Relaxed crystal structures

ZnGa2TeS3 (P2/m), relaxed in r2SCAN+rVV10:
{"group": "P2/m", "cell": {"a": 6.491, "b": 3.839, "c": 13.033, "beta": 104.32}, "sites": [["Zn", "2m", 0.1986, 0, 0.7203], ["Ga", "1a", 0, 0, 0], ["Ga", "1e", 0.5, 0.5, 0], ["Ga", "2n", 0.3295, 0.5, 0.288], ["Te", "2m", 0.1977, 0, 0.3845], ["S", "2m", 0.2798, 0, 0.9056], ["S", "2n", 0.2171, 0.5, 0.103], ["S", "2n", 0.3176, 0.5, 0.6585]]}

ZnInGaTeS3 (P2/m), relaxed in r2SCAN+rVV10:
{"group": "P2/m", "cell": {"a": 6.706, "b": 3.934, "c": 13.208, "beta": 105.57}, "sites": [["Zn", "2m", 0.1941, 0, 0.7111], ["In", "1a", 0, 0, 0], ["In", "1e", 0.5, 0.5, 0], ["Ga", "2n", 0.3406, 0.5, 0.2949], ["Te", "2m", 0.2048, 0, 0.3839], ["S", "2m", 0.2757, 0, 0.896], ["S", "2n", 0.2231, 0.5, 0.111], ["S", "2n", 0.3122, 0.5, 0.6542]]}

ZnIn2SeS3 (P2/m), relaxed in r2SCAN+rVV10:
{"group": "P2/m", "cell": {"a": 6.751, "b": 3.91, "c": 13.31, "beta": 109.04}, "sites": [["Zn", "2m", 0.1511, 0, 0.704], ["In", "1a", 0, 0, 0], ["In", "1e", 0.5, 0.5, 0], ["In", "2n", 0.3752, 0.5, 0.3108], ["Se", "2m", 0.2303, 0, 0.3893], ["S", "2m", 0.2619, 0, 0.892], ["S", "2n", 0.2354, 0.5, 0.1094], ["S", "2n", 0.246, 0.5, 0.6381]]}

ZnGa2TeSe3 (P2/m), relaxed in r2SCAN+rVV10:
{"group": "P2/m", "cell": {"a": 6.775, "b": 3.954, "c": 13.675, "beta": 107.12}, "sites": [["Zn", "2m", 0.1704, 0, 0.7134], ["Ga", "1a", 0, 0, 0], ["Ga", "1e", 0.5, 0.5, 0], ["Ga", "2n", 0.355, 0.5, 0.2939], ["Te", "2m", 0.2262, 0, 0.3797], ["Se", "2m", 0.2704, 0, 0.9011], ["Se", "2n", 0.2287, 0.5, 0.1054], ["Se", "2n", 0.2809, 0.5, 0.6429]]}

ZnIn2TeSe3 (P2/m), relaxed in r2SCAN+rVV10:
{"group": "P2/m", "cell": {"a": 7.1, "b": 4.13, "c": 14.058, "beta": 108.27}, "sites": [["Zn", "2m", 0.16, 0, 0.7083], ["In", "1a", 0, 0, 0], ["In", "1e", 0.5, 0.5, 0], ["In", "2n", 0.3689, 0.5, 0.3059], ["Te", "2m", 0.2243, 0, 0.3921], ["Se", "2m", 0.2656, 0, 0.8937], ["Se", "2n", 0.232, 0.5, 0.1077], ["Se", "2n", 0.2533, 0.5, 0.6405]]}

ZnInAlTe4 (P2/m), relaxed in r2SCAN+rVV10:
{"group": "P2/m", "cell": {"a": 7.365, "b": 4.249, "c": 14.814, "beta": 109.28}, "sites": [["Zn", "2m", 0.1361, 0, 0.6953], ["In", "1a", 0, 0, 0], ["In", "1e", 0.5, 0.5, 0], ["Al", "2n", 0.377, 0.5, 0.308], ["Te", "2m", 0.2493, 0, 0.3762], ["Te", "2m", 0.2552, 0, 0.8861], ["Te", "2n", 0.2454, 0.5, 0.1187], ["Te", "2n", 0.2482, 0.5, 0.6233]]}

ZnIn2Te4 (P2/m), relaxed in r2SCAN+rVV10:
{"group": "P2/m", "cell": {"a": 7.506, "b": 4.336, "c": 14.942, "beta": 109.4}, "sites": [["Zn", "2m", 0.1353, 0, 0.6977], ["In", "1a", 0, 0, 0], ["In", "1e", 0.5, 0.5, 0], ["In", "2n", 0.3803, 0.5, 0.3139], ["Te", "2m", 0.2395, 0, 0.3876], ["Te", "2m", 0.257, 0, 0.887], ["Te", "2n", 0.2406, 0.5, 0.1128], ["Te", "2n", 0.2292, 0.5, 0.6227]]}
